Relaxed crystal structures

Gd2NpO6 (Immm), relaxed in r2SCAN+U:
{"group": "Immm", "cell": {"a": 3.925, "b": 5.361, "c": 11.03}, "sites": [["Gd", "4i", 0, 0, 0.337], ["Np", "2a", 0, 0, 0], ["O", "4h", 0, 0.2714, 0.5], ["O", "8l", 0, 0.2399, 0.1533]]}

ThNpO4 (P4/mmm), relaxed in r2SCAN+U:
{"group": "P4/mmm", "cell": {"a": 3.905, "c": 5.522}, "sites": [["Np", "1a", 0, 0, 0], ["Th", "1d", 0.5, 0.5, 0.5], ["O", "4i", 0, 0.5, 0.2444]]}

LaNpO4 (P4/mmm), relaxed in r2SCAN+U:
{"group": "P4/mmm", "cell": {"a": 3.835, "c": 5.614}, "sites": [["Np", "1a", 0, 0, 0], ["La", "1d", 0.5, 0.5, 0.5], ["O", "4i", 0, 0.5, 0.2242]]}

LaNpO4 (R-3m), relaxed in r2SCAN+U:
{"group": "R-3m", "cell": {"a": 3.949, "c": 18.541}, "sites": [["La", "3a", 0, 0, 0], ["Np", "3b", 0, 0, 0.5], ["O", "6c", 0, 0, 0.1353], ["O", "6c", 0, 0, 0.3861]]}

Ba2ZnNpO6 (Fm-3m), relaxed in r2SCAN+U:
{"group": "Fm-3m", "cell": {"a": 8.361}, "sites": [["Np", "4a", 0, 0, 0], ["Zn", "4b", 0.5, 0.5, 0.5], ["Ba", "8c", 0.25, 0.25, 0.25], ["O", "24e", 0.2469, 0, 0]]}

AcNpO4 (R-3m), relaxed in r2SCAN+U:
{"group": "R-3m", "cell": {"a": 4.01, "c": 18.979}, "sites": [["Ac", "3a", 0, 0, 0], ["Np", "3b", 0, 0, 0.5], ["O", "6c", 0, 0, 0.1373], ["O", "6c", 0, 0, 0.3887]]}

Th2NpO6 (P-3m1), relaxed in r2SCAN+U:
{"group": "P-3m1", "cell": {"a": 3.929, "c": 9.589}, "sites": [["Np", "1a", 0, 0, 0], ["Th", "2d", "1/3", "2/3", 0.3295], ["O", "2d", "1/3", "2/3", 0.0786], ["O", "2c", 0, 0, 0.2436], ["O", "2d", "1/3", "2/3", 0.5852]]}

La2NpO4S (R-3m), relaxed in r2SCAN+U:
{"group": "R-3m", "cell": {"a": 3.991, "c": 30.165}, "sites": [["Np", "3a", 0, 0, 0], ["S", "3b", 0, 0, 0.5], ["La", "6c", 0, 0, 0.2323], ["O", "6c", 0, 0, 0.3102], ["O", "6c", 0, 0, 0.078]]}

Pr2NpO4Se (R-3m), relaxed in r2SCAN+U:
{"group": "R-3m", "cell": {"a": 3.981, "c": 30.621}, "sites": [["Np", "3a", 0, 0, 0], ["Se", "3b", 0, 0, 0.5], ["Pr", "6c", 0, 0, 0.2342], ["O", "6c", 0, 0, 0.3107], ["O", "6c", 0, 0, 0.0772]]}

La2Np3O8Se (P-3m1), relaxed in r2SCAN+U:
{"group": "P-3m1", "cell": {"a": 3.95, "c": 16.49}, "sites": [["Np", "1a", 0, 0, 0], ["Np", "2d", "1/3", "2/3", 0.1843], ["Se", "1b", 0, 0, 0.5], ["La", "2d", "1/3", "2/3", 0.6285], ["O", "2d", "1/3", "2/3", 0.0458], ["O", "2c", 0, 0, 0.1386], ["O", "2d", "1/3", "2/3", 0.7727], ["O", "2d", "1/3", "2/3", 0.3289]]}

La2NpO4S (P4/mmm), relaxed in r2SCAN+U:
{"group": "P4/mmm", "cell": {"a": 3.909, "c": 9.022}, "sites": [["Np", "1a", 0, 0, 0], ["S", "1b", 0, 0, 0.5], ["La", "2h", 0.5, 0.5, 0.2925], ["O", "4i", 0, 0.5, 0.1487]]}

La2NpO4S (Amm2), relaxed in r2SCAN+U:
{"group": "Amm2", "cell": {"a": 3.931, "b": 3.986, "c": 18.318}, "sites": [["Np", "2a", 0, 0, 0], ["S", "2a", 0, 0, 0.2309], ["La", "2b", 0.5, 0, 0.6427], ["La", "2b", 0.5, 0, 0.3573], ["O", "2b", 0.5, 0, 0.069], ["O", "2b", 0.5, 0, 0.9213], ["O", "2a", 0, 0, 0.571], ["O", "2a", 0, 0, 0.4272]]}
